Relaxed point defects in YAl7N8 (Cm)

Each is one defect in a periodic cell, named by the atoms that it adds and removes. Nearby atoms may have rearranged, and its site needn't be the most stable one. Unless it was free, the lattice is the bulk crystal's, which may come from another functional.

Y in place of one N atom (Al28N31Y5, charge +5, atomic moments summing to 0.5 μB), loosely relaxed in r2SCAN:
64
Lattice="-5.0441 6.3774 5.5568 5.0441 6.3774 -5.5568 -5.1375 6.3774 -5.5602" pbc="T T T"
Al -0.027 11.279 -8.284
N -0.933 9.672 -7.674
Al -2.554 12.724 -7.365
N -0.634 12.796 -7.308
Al -2.841 9.527 -7.204
Y -0.084 9.686 -5.598
Al -5.111 16.042 -5.567
N -3.18 16.057 -5.553
N -2.699 6.417 -5.522
Al -0.768 6.456 -5.484
Y -4.886 6.551 -5.48
N 2.116 9.617 -5.529
N -3.295 9.474 -5.421
Al -0.16 12.745 -5.44
N -3.025 12.759 -5.443
Al -2.702 14.503 -4.687
Al -2.739 11.043 -4.615
N -5.759 17.556 -4.564
N -0.684 7.981 -4.461
Al -2.539 8.04 -4.431
N -5.82 8.139 -4.415
Al 2.529 8.185 -4.394
N -5.775 11.112 -4.449
N -5.933 14.708 -4.445
N -0.868 11.35 -4.346
Al -2.062 12.822 -3.119
N -3.205 14.403 -2.844
N 1.925 4.722 -2.653
N -3.201 4.76 -2.719
Al 0.021 4.836 -2.735
Al -0.005 7.94 -2.737
Al -5.161 8.046 -2.676
N -3.237 7.96 -2.691
Al -0.003 11.135 -2.679
Al -5.111 11.177 -2.709
N -3.154 11.161 -2.688
Al -5.108 14.418 -2.743
N 1.896 7.972 -2.63
N -0.741 6.382 -1.999
Al -2.467 9.449 -1.851
N -5.802 9.63 -1.922
Al -7.567 12.762 -1.924
Al -2.482 3.163 -1.836
N -0.562 3.209 -1.785
Al -2.618 6.35 -1.839
Al -7.678 9.62 -1.844
N -0.569 9.552 -1.805
N -0.753 12.724 -1.831
N -5.65 12.819 -1.838
Y -2.653 11.881 -0.431
N -3.197 6.343 0.048
Y -0.089 6.509 0.045
Al -0.169 3.241 0.123
Y -5.129 9.472 0.115
N -2.913 9.604 0.063
Al -2.513 4.794 1.013
Al -2.628 7.858 0.951
Al -7.568 11.149 1.065
N -5.673 11.296 1.069
N -5.915 7.731 1.256
Al -1.893 10.079 1.731
N -3.16 4.826 2.824
N -3.185 7.975 2.823
Al -5.076 7.996 2.92

Y in place of one N atom (Al28N31Y5, charge -1, atomic moments summing to 0.5 μB), loosely relaxed in r2SCAN:
64
Lattice="-5.0441 6.3774 5.5568 5.0441 6.3774 -5.5568 -5.1375 6.3774 -5.5602" pbc="T T T"
Al -0.058 11.151 -8.269
N -0.76 9.559 -7.609
Al -2.608 9.606 -7.469
Al -2.462 12.796 -7.327
N -0.538 12.637 -7.158
Al -2.751 15.98 -7.063
Al 2.071 7.703 -5.849
N 2.047 9.857 -5.676
Al -4.952 9.542 -5.647
N -2.975 9.643 -5.58
N -3.045 6.433 -5.523
Al -0.179 6.4 -5.527
Y -0.142 9.543 -5.547
Y -5.05 12.725 -5.505
N -2.871 12.759 -5.417
Al -5.188 15.982 -5.385
N -3.181 15.995 -5.274
Al -2.45 11.162 -4.567
Al -2.631 7.985 -4.504
N -5.805 10.932 -4.489
Al -2.505 14.35 -4.458
N -5.752 17.473 -4.451
N -0.758 7.827 -4.373
N -0.596 11.296 -4.363
N -5.694 14.455 -4.431
Al 0.003 4.91 -2.788
N -3.195 10.98 -2.842
N -3.192 4.848 -2.718
N 1.924 4.873 -2.732
Al -0.034 7.955 -2.653
Al -5.122 11.081 -2.736
Al -5.09 14.345 -2.669
Al -4.973 7.785 -2.6
N -3.106 7.985 -2.605
Al 0.037 11.164 -2.649
N -3.124 14.326 -2.56
N 1.796 7.999 -2.27
N -5.846 9.484 -1.951
Al -2.526 12.489 -2.025
N -0.683 12.737 -1.967
N -0.495 3.3 -1.944
Al -2.401 3.359 -1.867
N -0.727 6.374 -1.921
N -5.735 12.71 -1.878
Al -2.57 6.388 -1.772
Al -2.435 9.531 -1.757
Al -7.63 12.771 -1.796
N -0.54 9.595 -1.728
N -3.362 12.247 -0.3
N -3.096 6.497 0.106
N -2.818 9.525 0.095
Y -5.004 9.666 0.053
Y -0.174 0.254 0.167
Al -5.088 6.389 0.209
Al -2.568 4.959 0.957
Al -2.474 11.171 0.998
N -5.691 7.906 1.112
Al -2.435 8.008 1.067
Al -7.645 11.282 1.055
N -5.798 11.356 1.086
Y -1.843 2.518 1.656
N -3.097 4.752 2.873
Al -5.061 7.969 2.851
N -3.141 7.966 2.853

Y in place of one N atom (Al28N31Y5, charge -3, atomic moments summing to 0.5 μB), loosely relaxed in r2SCAN:
64
Lattice="-5.0441 6.3774 5.5568 5.0441 6.3774 -5.5568 -5.1375 6.3774 -5.5602" pbc="T T T"
Al 0.023 11.1 -8.174
N -0.725 9.512 -7.509
Al -2.582 9.596 -7.415
Al -2.435 12.807 -7.381
N -0.524 12.629 -7.178
Al -2.725 16.003 -7.104
N 2.088 9.975 -5.705
N -3.118 9.688 -5.607
N -2.966 6.446 -5.546
Al -0.79 6.62 -5.473
Y -4.984 12.72 -5.533
N -2.813 12.758 -5.462
Y 4.716 6.533 -5.44
Y 0.004 9.418 -5.445
Al -5.093 15.947 -5.373
Al 1.733 7.096 -5.3
N -3.128 16.021 -5.307
Al -2.449 11.147 -4.606
N -5.801 10.939 -4.534
Al -2.467 14.366 -4.535
Al -2.915 8.109 -4.416
N -0.601 11.267 -4.421
N -5.661 14.427 -4.429
N -5.589 17.377 -4.347
N -1.105 8.007 -4.213
N -3.206 11.068 -2.88
Al 0.009 4.939 -2.815
Al -5.132 11.089 -2.794
N -3.142 4.844 -2.683
N 1.952 4.847 -2.737
Al -0.064 8.01 -2.662
Al 0.04 11.177 -2.701
N -3.108 14.338 -2.721
Al -5.024 7.8 -2.601
Al -5.054 14.303 -2.639
N -3.191 8.068 -2.455
N 1.762 8.013 -2.169
Al -2.411 12.635 -2.098
N -0.542 12.82 -2.105
N -0.5 3.31 -2.018
N -5.878 9.499 -1.999
N -0.714 6.397 -1.926
N -5.818 12.666 -1.937
Al -7.71 12.755 -1.867
Al -2.412 3.238 -1.83
Al -2.569 6.422 -1.756
Al -2.437 9.678 -1.682
N -0.537 9.661 -1.682
N -2.586 11.99 -0.415
Al 0.09 3.166 -0.159
Y -4.996 9.747 -0.002
N -3.095 6.511 0.121
Al -5.079 6.385 0.186
N -2.841 9.466 0.165
Al -2.53 4.984 0.932
N -5.648 7.96 1.019
Al -2.403 7.974 1.073
Al -2.295 10.993 1.077
Al -7.679 11.273 1.089
N -5.806 11.423 1.066
Y -1.937 2.515 1.584
N -3.112 4.742 2.825
Al -5.001 8.034 2.763
N -3.102 7.995 2.84

Al in place of one N atom (Al29N31Y4, charge +2), loosely relaxed in r2SCAN:
64
Lattice="-5.0441 6.3774 5.5568 5.0441 6.3774 -5.5568 -5.1375 6.3774 -5.5602" pbc="T T T"
Al -0.042 11.088 -8.336
N -0.708 9.522 -7.635
Al -2.534 9.564 -7.521
Al -2.791 15.91 -7.351
N -0.575 12.623 -7.252
Al -2.514 12.711 -7.337
Al -4.717 9.601 -5.803
N -2.827 9.639 -5.578
Y -0.064 9.653 -5.606
N -2.992 6.408 -5.503
N -2.94 12.744 -5.485
N -3.141 15.938 -5.478
Al -5.15 15.972 -5.467
Y -5.257 6.662 -5.418
N 2.243 9.41 -5.322
Al -2.487 7.962 -4.573
N -0.493 7.83 -4.505
N -5.785 10.92 -4.528
Al -2.449 11.222 -4.517
Al -2.54 14.328 -4.523
N -5.753 14.47 -4.515
N -5.738 17.465 -4.517
Al 1.9 7.684 -4.422
N -0.596 11.318 -4.384
Al -6.293 9.107 -4.174
Al -0.018 4.838 -2.829
Al -5.086 11.142 -2.783
Al -5.084 14.343 -2.781
N -3.179 4.703 -2.672
N 1.921 4.809 -2.748
Al -0.134 7.947 -2.657
N -3.165 7.95 -2.733
N -3.19 11.11 -2.733
N -3.165 14.348 -2.688
Al -5.057 7.761 -2.621
N 1.755 7.89 -2.554
Al -0.025 11.214 -2.643
N -5.92 9.45 -2.247
N -0.769 6.344 -2.011
N -0.499 3.236 -1.925
N -5.685 12.711 -1.871
N -0.725 12.792 -1.915
Al -2.405 3.138 -1.795
Al -2.607 6.315 -1.831
Al -2.488 9.559 -1.806
N -0.583 9.576 -1.786
Al -2.611 12.727 -1.838
Al -7.617 12.758 -1.805
Y -5.156 9.57 -0.104
Y 0.005 6.352 -0.011
N -2.955 9.533 0.026
N -3.22 12.607 -0.003
Al -5.196 12.681 -0.008
N -3.097 6.366 0.063
Al -5.08 6.377 0.157
Al -2.494 7.989 1
Al -2.487 11.1 0.981
Al -7.642 11.177 1.024
N -5.772 11.266 1.023
Al -2.581 4.853 1.054
N -5.7 7.871 1.065
Al -5.041 7.947 2.797
N -3.124 7.943 2.825
N -3.146 4.795 2.876

Al in place of one N atom (Al29N31Y4, charge +4), loosely relaxed in r2SCAN:
64
Lattice="-5.0441 6.3774 5.5568 5.0441 6.3774 -5.5568 -5.1375 6.3774 -5.5602" pbc="T T T"
Al 0.091 11.275 -8.254
N -0.947 9.686 -7.708
Al -2.655 15.969 -7.478
Al -2.515 12.776 -7.403
N -0.588 12.803 -7.379
Al -2.853 9.561 -7.279
Y -0.067 9.567 -5.658
N -2.982 12.756 -5.557
Al -4.941 15.981 -5.61
N -2.8 6.388 -5.522
Al -0.844 6.483 -5.548
Al -5.21 9.621 -5.462
N -3.234 9.596 -5.457
N 2.134 9.563 -5.542
Al -0.1 12.729 -5.492
N -3.01 15.923 -5.543
Al -2.578 11.196 -4.56
Al -2.518 14.299 -4.577
N -0.768 7.95 -4.467
N -5.739 8.113 -4.496
Al 2.595 8.097 -4.485
N -5.796 11.105 -4.519
N -0.702 11.253 -4.524
N -5.94 14.7 -4.498
N -5.371 17.4 -4.483
Al -2.627 8.092 -4.441
N 1.938 4.804 -2.835
Al -0.033 7.971 -2.769
Al -5.14 11.17 -2.782
Al -0.063 11.192 -2.791
Al -5.162 14.426 -2.775
N -3.241 14.416 -2.758
N -3.076 4.782 -2.679
Al -0.066 4.831 -2.686
Al -5.117 8.043 -2.75
N 1.885 7.954 -2.74
N -3.22 11.163 -2.715
N -3.201 8.064 -2.628
N -5.857 9.614 -2.085
N -0.708 6.41 -1.989
Al -2.617 12.785 -1.994
N -0.782 12.765 -2.026
Al -7.641 12.76 -1.947
N -5.726 12.828 -1.893
Al -2.444 3.19 -1.81
N -0.528 3.198 -1.824
Al -2.575 6.428 -1.825
N -0.537 9.592 -1.807
Al -2.458 9.652 -1.757
Y -5.196 9.509 -0.083
N -3.145 6.367 0.029
Y -0.042 6.499 0.042
N -2.942 9.776 0.179
Al -3.47 11.618 0.833
Al -2.526 4.776 0.985
Al -2.693 7.899 0.974
Al -7.663 11.132 1.039
N -5.489 11.371 1.022
N -5.708 7.81 1.071
Al -1.643 10.029 1.646
N -3.192 4.826 2.801
Al -5.113 7.953 2.798
N -3.199 7.976 2.829
Y -4.998 6.418 5.504

Al in place of one N atom (Al29N31Y4, charge +6), loosely relaxed in r2SCAN:
64
Lattice="-5.0441 6.3774 5.5568 5.0441 6.3774 -5.5568 -5.1375 6.3774 -5.5602" pbc="T T T"
Al 0.099 11.293 -8.155
N -0.902 9.678 -7.707
Al -2.694 16.006 -7.456
Al -2.503 12.792 -7.382
N -0.59 12.828 -7.365
Al -2.809 9.547 -7.281
Al -4.949 15.91 -5.682
Y -0.074 9.525 -5.637
N -3.03 15.901 -5.574
N -2.826 6.343 -5.508
Al -0.899 6.424 -5.506
Al -5.174 9.635 -5.489
N -3.226 9.572 -5.474
N 2.126 9.601 -5.533
Al -0.101 12.741 -5.481
N -2.974 12.754 -5.549
Y -5.171 12.872 -5.499
Al -2.573 11.158 -4.618
Al -2.523 14.322 -4.626
N -0.797 7.913 -4.466
N -5.706 8.106 -4.509
N -5.818 11.091 -4.535
N -0.705 11.25 -4.54
N -5.917 14.693 -4.498
N -5.173 17.38 -4.478
Al -2.642 8.078 -4.43
Al 2.728 8.437 -4.294
Al -6.615 16.372 -3.911
Al -0.049 7.956 -2.788
N -3.24 11.144 -2.753
Al -5.166 11.168 -2.801
Al -0.056 11.185 -2.816
Al -5.149 14.395 -2.758
N -3.242 14.436 -2.798
N 1.987 4.803 -2.744
Al -5.09 8.027 -2.746
N 1.875 7.957 -2.744
N -3.075 4.787 -2.631
Al -0.174 4.851 -2.644
N -3.204 8.082 -2.614
Al -2.565 12.786 -2.327
N -5.908 9.596 -2.144
N -0.799 12.77 -2.055
N -0.728 6.436 -1.964
Al -7.639 12.759 -1.952
N -5.726 12.81 -1.865
Al -2.446 3.188 -1.8
N -0.539 3.197 -1.82
Al -2.585 6.453 -1.809
N -0.542 9.595 -1.84
Al -2.452 9.658 -1.783
Y -5.263 9.537 -0.125
N -3.16 6.409 0.032
N -2.885 9.793 0.191
Al -2.549 4.846 0.961
Al -2.681 7.909 0.987
N -5.293 11.41 1.033
N -5.715 7.839 1.06
Al -8.126 11.094 1.051
Al -3.519 11.28 1.071
N -3.2 4.838 2.789
Al -5.103 7.987 2.778
N -3.193 7.983 2.832
Y -4.993 6.446 5.459

Al in place of one N atom (Al29N31Y4, charge -2), loosely relaxed in r2SCAN:
64
Lattice="-5.0441 6.3774 5.5568 5.0441 6.3774 -5.5568 -5.1375 6.3774 -5.5602" pbc="T T T"
Al -0.057 11.094 -8.162
N -0.783 9.513 -7.454
Al -2.512 12.754 -7.409
N -0.611 12.754 -7.37
Al -2.664 9.512 -7.31
Al -2.664 15.997 -7.309
N -3.063 6.377 -5.5
Al 1.717 6.375 -5.475
Y 4.668 6.377 -5.55
Y 0.112 9.296 -5.495
Al -5.173 9.626 -5.461
N -3.229 9.584 -5.501
N 2.295 9.68 -5.477
Y -4.994 12.754 -5.526
N -2.814 12.754 -5.521
Al -0.076 12.754 -5.474
Al -5.173 15.882 -5.46
N -3.23 15.925 -5.5
Al -0.785 6.377 -5.372
Al -2.468 11.106 -4.623
N -0.593 11.178 -4.573
Al -2.468 14.402 -4.622
Al -2.839 8.015 -4.453
N -5.571 8.202 -4.369
Al 2.709 8.202 -4.355
N -5.749 11.097 -4.448
N -5.75 14.411 -4.447
N -5.572 17.306 -4.369
N -1.013 7.907 -4.315
N -3.166 11.087 -2.842
Al 0.015 11.145 -2.811
N -3.166 14.421 -2.841
Al -0.072 4.817 -2.712
Al -0.071 7.937 -2.714
Al -5.123 11.171 -2.713
Al -5.123 14.338 -2.713
N 1.888 4.727 -2.591
N -3.236 4.751 -2.566
Al -5.101 8.036 -2.605
N -3.235 8.003 -2.567
N 1.889 8.027 -2.59
N -0.599 12.754 -2.187
Al -2.481 12.754 -2.12
N -0.728 6.377 -1.922
N -5.827 9.618 -1.898
Al -2.447 3.172 -1.787
N -0.546 3.162 -1.799
Al -2.615 6.377 -1.761
Al -2.447 9.581 -1.787
N -0.546 9.591 -1.799
Al -7.74 12.754 -1.838
N -5.849 12.754 -1.845
N -3.127 6.377 0.107
N -2.75 9.451 0.08
Y -4.932 9.834 0.062
Al -2.476 4.843 1.034
Al -2.476 7.911 1.034
N -5.637 7.952 0.984
Al -7.883 11.116 1.104
Al -2.335 10.929 1.202
N -6.056 11.224 1.242
Al -5.029 7.985 2.746
N -3.145 4.784 2.832
N -3.145 7.969 2.833

Al in place of one N atom (Al29N31Y4, charge -4), loosely relaxed in r2SCAN:
64
Lattice="-5.0441 6.3774 5.5568 5.0441 6.3774 -5.5568 -5.1375 6.3774 -5.5602" pbc="T T T"
Al -0.049 11.066 -8.162
N -3.059 14.285 -7.839
N -0.802 9.494 -7.48
Al -2.675 9.495 -7.286
Al -2.428 12.675 -7.287
N -0.552 12.704 -7.324
Y -4.976 12.795 -5.634
N -3.171 6.363 -5.526
Y 4.567 6.412 -5.527
Y 0.199 9.312 -5.471
N -3.338 9.585 -5.507
Al -0.04 12.728 -5.456
Al -5.173 15.894 -5.454
N -3.23 15.933 -5.453
Al -0.789 6.417 -5.408
Al 1.676 6.412 -5.442
N -2.81 12.693 -5.426
Al -2.489 11.048 -4.588
N -0.6 11.167 -4.571
Al -2.466 14.375 -4.618
Al -2.921 8.012 -4.492
N -5.721 11.177 -4.453
N -5.726 14.399 -4.459
N -1.135 7.927 -4.416
N -5.588 17.317 -4.363
N -5.675 8.231 -4.327
Al 2.51 8.27 -4.182
Al 0.119 8.043 -2.934
Al -0.058 4.856 -2.766
N -3.165 11.056 -2.804
Al 0.053 11.06 -2.822
N -3.16 14.404 -2.84
Al -5.117 11.188 -2.717
Al -5.13 14.328 -2.709
N 1.906 4.722 -2.563
N -3.228 4.762 -2.61
Al -5.155 8.034 -2.588
N -3.278 8.006 -2.573
N -0.581 12.722 -2.198
Al -2.473 12.727 -2.111
N -0.706 6.438 -2.039
Al -2.423 3.188 -1.858
N -0.531 3.168 -1.89
N -5.801 9.657 -1.874
N -5.873 12.755 -1.862
Al -2.586 6.398 -1.813
Al -2.429 9.548 -1.776
N -0.543 9.586 -1.753
Al -7.763 12.748 -1.828
Al -7.678 9.6 -1.696
N -2.598 3.36 -0.03
Al -0.206 3.264 0.089
N -3.096 6.38 0.093
N -2.753 9.44 0.101
Y -4.925 9.844 0.072
Al -2.445 4.845 1.028
N -5.63 7.94 0.963
Al -2.451 7.903 1.039
Al -7.897 11.148 1.074
Al -2.347 10.936 1.216
N -6.074 11.249 1.194
Al -5.026 7.961 2.727
N -3.103 4.777 2.847
N -3.145 7.958 2.825

Al in place of one N atom (Al29N31Y4, charge +3, atomic moments summing to 0.5 μB), loosely relaxed in r2SCAN:
64
Lattice="-5.0441 6.3774 5.5568 5.0441 6.3774 -5.5568 -5.1375 6.3774 -5.5602" pbc="T T T"
Al -0.042 11.098 -8.345
N -0.736 9.533 -7.654
Al -2.567 9.557 -7.521
Al -2.511 12.714 -7.355
N -0.568 12.646 -7.277
Al -2.79 15.931 -7.329
Al -4.777 9.632 -5.761
Y -0.105 9.7 -5.64
N -2.957 6.408 -5.498
N -2.877 9.604 -5.55
Y -5.152 12.705 -5.533
N -2.958 12.748 -5.506
N -3.146 15.935 -5.474
Al -5.148 15.974 -5.461
Y -5.221 6.643 -5.421
N 2.199 9.406 -5.323
Al -2.437 7.948 -4.561
Al 1.656 7.733 -4.525
N -0.409 7.832 -4.519
N -5.788 10.84 -4.529
Al -2.465 11.228 -4.514
Al -2.545 14.326 -4.525
N -5.748 14.472 -4.516
N -5.735 17.482 -4.527
N -0.613 11.338 -4.391
Al -6.424 9.085 -4.076
Al -0.004 4.833 -2.814
Al -5.078 11.116 -2.778
Al -5.086 14.348 -2.781
N -3.173 4.706 -2.662
N 1.922 4.808 -2.75
N 1.856 7.922 -2.663
N -3.103 7.955 -2.733
N -3.184 11.109 -2.732
Al -0.018 11.218 -2.652
N -3.168 14.345 -2.688
Al -4.977 7.788 -2.603
Al -0.092 7.957 -2.636
N -5.912 9.438 -2.216
N -0.721 6.358 -1.997
N -0.503 3.223 -1.887
N -5.684 12.695 -1.894
N -0.714 12.786 -1.905
Al -2.415 3.131 -1.801
Al -2.573 6.314 -1.827
Al -2.459 9.567 -1.801
N -0.549 9.577 -1.788
Al -2.602 12.728 -1.835
Al -7.611 12.758 -1.816
Y -5.143 9.56 -0.081
N -2.939 9.538 0.024
Al -5.222 12.645 -0.036
N -3.216 12.612 -0.007
Al -5.08 6.392 0.147
N -3.082 6.365 0.06
Al -2.605 4.843 1.044
Al -2.489 7.996 1.001
Al -2.489 11.11 0.979
Al -7.636 11.163 1.034
N -5.77 11.259 1.04
N -5.707 7.869 1.074
Al -5.044 7.938 2.802
N -3.129 7.936 2.82
N -3.138 4.796 2.868

Al in place of one N atom (Al29N31Y4, charge +1, atomic moments summing to 0.5 μB), loosely relaxed in r2SCAN:
64
Lattice="-5.0441 6.3774 5.5568 5.0441 6.3774 -5.5568 -5.1375 6.3774 -5.5602" pbc="T T T"
Al -0.04 11.108 -8.327
N -0.703 9.53 -7.629
Al -2.531 9.571 -7.52
Al -2.786 15.896 -7.375
Al -2.511 12.726 -7.342
N -0.573 12.635 -7.243
Al -4.723 9.593 -5.828
Y -0.105 9.61 -5.571
N -2.843 9.652 -5.586
Y -5.128 12.72 -5.56
N -3.008 6.399 -5.511
N -2.939 12.751 -5.483
N -3.135 15.937 -5.488
Al -5.14 15.974 -5.465
Y -5.295 6.661 -5.38
N 2.166 9.486 -5.38
Al 2.061 7.681 -4.451
N -0.606 7.818 -4.49
Al -2.558 7.956 -4.545
N -5.785 10.898 -4.537
Al -2.454 11.226 -4.517
Al -2.532 14.334 -4.525
N -5.752 14.473 -4.513
N -5.753 17.45 -4.505
N -0.602 11.321 -4.382
Al -6.248 9.063 -4.19
Al -0.015 4.833 -2.832
Al -5.094 11.128 -2.787
Al -5.086 14.349 -2.777
N -3.177 4.724 -2.684
N 1.923 4.811 -2.748
Al -4.954 7.737 -2.658
Al -0.145 7.937 -2.679
N -3.192 11.11 -2.731
N -3.169 14.352 -2.697
N 1.738 7.883 -2.577
N -3.07 7.971 -2.647
Al -0.02 11.224 -2.641
N -5.906 9.424 -2.258
N -0.742 6.325 -1.994
N -0.513 3.238 -1.941
N -5.69 12.71 -1.875
N -0.732 12.799 -1.928
Al -2.431 3.156 -1.785
Al -2.576 6.315 -1.81
Al -2.46 9.571 -1.781
N -0.561 9.588 -1.778
Al -2.614 12.733 -1.837
Al -7.624 12.754 -1.801
Y -5.155 9.569 -0.12
N -2.956 9.538 0.041
N -3.259 12.597 -0.012
Al -5.217 12.701 0.012
N -3.084 6.372 0.076
Al -5.073 6.374 0.154
Al -2.595 4.823 1.036
Al -2.494 7.991 1.004
Al -2.498 11.103 0.984
Al -7.645 11.185 1.018
N -5.776 11.261 1.021
N -5.693 7.875 1.058
Al -5.052 7.948 2.798
N -3.126 7.947 2.829
N -3.142 4.795 2.87

Al in place of one N atom (Al29N31Y4, charge +5, atomic moments summing to 0.4 μB), loosely relaxed in r2SCAN:
64
Lattice="-5.0441 6.3774 5.5568 5.0441 6.3774 -5.5568 -5.1375 6.3774 -5.5602" pbc="T T T"
Al 0.085 11.28 -8.164
N -0.918 9.678 -7.704
Al -2.662 15.985 -7.466
Al -2.505 12.78 -7.393
N -0.59 12.821 -7.368
Al -2.829 9.554 -7.288
Al -4.962 15.906 -5.672
Y -0.075 9.527 -5.638
N -2.977 12.75 -5.557
N -3.042 15.886 -5.572
N -2.869 6.346 -5.504
Al -0.919 6.433 -5.506
Al -5.184 9.64 -5.477
N -3.23 9.587 -5.472
N 2.133 9.58 -5.541
Al -0.09 12.745 -5.486
Y -5.174 12.858 -5.512
Al -2.567 11.175 -4.597
Al -2.513 14.304 -4.61
N -0.812 7.927 -4.467
N -5.708 8.132 -4.483
N -5.808 11.096 -4.515
N -0.694 11.252 -4.543
N -5.925 14.689 -4.499
N -5.19 17.365 -4.473
Al -2.659 8.082 -4.436
Al 2.669 8.276 -4.384
N 2.003 4.801 -2.797
Al -0.05 7.953 -2.788
Al -5.158 11.172 -2.778
Al -0.053 11.182 -2.814
Al -5.159 14.404 -2.763
N -3.241 14.428 -2.784
Al -0.07 4.85 -2.692
Al -5.099 8.048 -2.719
N 1.878 7.955 -2.744
N -3.23 11.154 -2.742
N -3.09 4.785 -2.634
N -3.202 8.068 -2.616
Al -2.581 12.787 -2.194
N -5.867 9.614 -2.078
N -0.78 12.769 -2.06
N -0.706 6.411 -1.978
Al -7.656 12.758 -1.943
N -5.738 12.822 -1.864
Al -2.437 3.196 -1.811
N -0.524 3.209 -1.83
Al -2.568 6.435 -1.819
N -0.548 9.589 -1.84
Al -2.461 9.651 -1.773
Y -5.232 9.567 -0.061
N -3.143 6.388 0.031
N -2.889 9.791 0.18
Al -3.437 11.494 0.93
Al -2.536 4.811 0.976
Al -2.687 7.914 0.977
Al -8.147 11.085 1.046
N -5.271 11.448 1.015
N -5.704 7.834 1.061
Al -1.539 10.009 1.647
N -3.194 4.825 2.795
Al -5.1 7.979 2.782
N -3.193 7.978 2.828
Y -5.069 6.439 5.485

Al in place of one N atom (Al29N31Y4, charge -1, atomic moments summing to 0.4 μB), loosely relaxed in r2SCAN:
64
Lattice="-5.0441 6.3774 5.5568 5.0441 6.3774 -5.5568 -5.1375 6.3774 -5.5602" pbc="T T T"
Al -0.06 11.097 -8.165
N -0.792 9.523 -7.457
Al -2.51 12.754 -7.398
N -0.611 12.754 -7.367
Al -2.669 9.526 -7.321
Al -2.67 15.983 -7.321
N -3.026 6.377 -5.501
Y 4.779 6.377 -5.537
Y 0.096 9.324 -5.494
Al -5.163 9.632 -5.461
N -3.224 9.595 -5.499
N 2.282 9.699 -5.489
Y -5.015 12.754 -5.525
N -2.834 12.754 -5.516
Al -0.073 12.754 -5.469
Al -5.163 15.876 -5.46
N -3.224 15.913 -5.499
Al -0.819 6.376 -5.379
Al 1.664 6.376 -5.436
Al -2.477 11.117 -4.611
N -0.605 11.193 -4.551
Al -2.477 14.39 -4.611
Al -2.818 8.028 -4.45
N -5.574 8.195 -4.379
Al 2.728 8.248 -4.395
N -5.751 11.09 -4.442
N -5.751 14.418 -4.441
N -5.574 17.313 -4.379
N -0.997 7.908 -4.32
N -3.172 11.102 -2.798
Al 0.008 11.143 -2.796
N -3.172 14.406 -2.797
Al -0.072 4.818 -2.716
Al -0.072 7.935 -2.716
Al -5.139 11.163 -2.707
Al -5.138 14.345 -2.707
N -3.236 4.751 -2.577
N 1.896 4.75 -2.642
Al -5.104 8.034 -2.609
N -3.236 8.003 -2.578
N 1.896 8.004 -2.642
Al -2.472 12.754 -2.156
N -0.624 12.754 -2.137
N -0.727 6.377 -1.929
N -5.837 9.608 -1.9
Al -7.722 12.754 -1.85
Al -2.444 3.192 -1.785
N -0.541 3.169 -1.795
Al -2.613 6.377 -1.768
Al -2.444 9.562 -1.785
N -0.541 9.584 -1.794
N -5.835 12.754 -1.843
N -3.126 6.377 0.102
N -2.761 9.432 0.068
Y -4.948 9.806 0.062
Al -2.479 4.849 1.035
N -5.649 7.937 1.005
Al -2.478 7.904 1.036
Al -7.862 11.103 1.107
Al -2.316 10.883 1.162
N -6.041 11.222 1.237
N -3.153 4.785 2.838
Al -5.036 7.988 2.761
N -3.152 7.968 2.838

Al in place of one N atom (Al29N31Y4, charge -3, atomic moments summing to 0.5 μB), loosely relaxed in r2SCAN:
64
Lattice="-5.0441 6.3774 5.5568 5.0441 6.3774 -5.5568 -5.1375 6.3774 -5.5602" pbc="T T T"
Al -0.051 11.078 -8.157
N -0.793 9.503 -7.466
Al -2.669 9.503 -7.293
Al -2.463 12.716 -7.34
N -0.577 12.73 -7.345
Y -4.992 12.779 -5.588
N -3.13 6.363 -5.519
Al 1.676 6.393 -5.452
Y 4.619 6.39 -5.537
Y 0.15 9.305 -5.47
N -3.291 9.585 -5.502
N 2.381 9.706 -5.528
N -2.818 12.726 -5.472
Al -0.055 12.742 -5.466
Al -5.173 15.886 -5.455
N -3.23 15.926 -5.474
Al -0.797 6.391 -5.393
Al -2.483 11.078 -4.604
N -0.604 11.18 -4.577
Al -2.468 14.388 -4.616
Al -2.89 8.011 -4.477
N -1.093 7.903 -4.374
N -5.73 11.142 -4.449
N -5.737 14.405 -4.449
N -5.578 17.31 -4.362
N -5.624 8.214 -4.349
Al 2.615 8.238 -4.274
Al 0.037 8.008 -2.847
N -3.163 11.073 -2.818
Al 0.035 11.091 -2.824
N -3.164 14.415 -2.838
Al -0.063 4.84 -2.745
Al -5.116 11.184 -2.714
Al -5.129 14.335 -2.707
N 1.9 4.725 -2.574
N -3.228 4.757 -2.586
Al -5.127 8.036 -2.596
N -3.259 8.008 -2.571
N 2.008 7.961 -2.429
N -0.59 12.731 -2.194
Al -2.479 12.744 -2.116
N -0.707 6.422 -2
N -5.808 9.64 -1.887
N -5.865 12.755 -1.852
Al -2.435 3.181 -1.819
N -0.539 3.169 -1.845
Al -2.592 6.393 -1.796
Al -2.436 9.563 -1.78
N -0.545 9.587 -1.769
Al -7.755 12.747 -1.835
Al -7.685 9.61 -1.718
Al -0.126 3.258 0.094
N -3.105 6.38 0.094
N -2.752 9.446 0.093
Y -4.931 9.836 0.068
Al -2.456 4.847 1.03
N -5.633 7.945 0.974
Al -2.462 7.907 1.038
Al -7.893 11.131 1.09
Al -2.339 10.93 1.216
N -6.069 11.232 1.216
Al -5.03 7.971 2.737
N -3.12 4.773 2.836
N -3.147 7.963 2.829
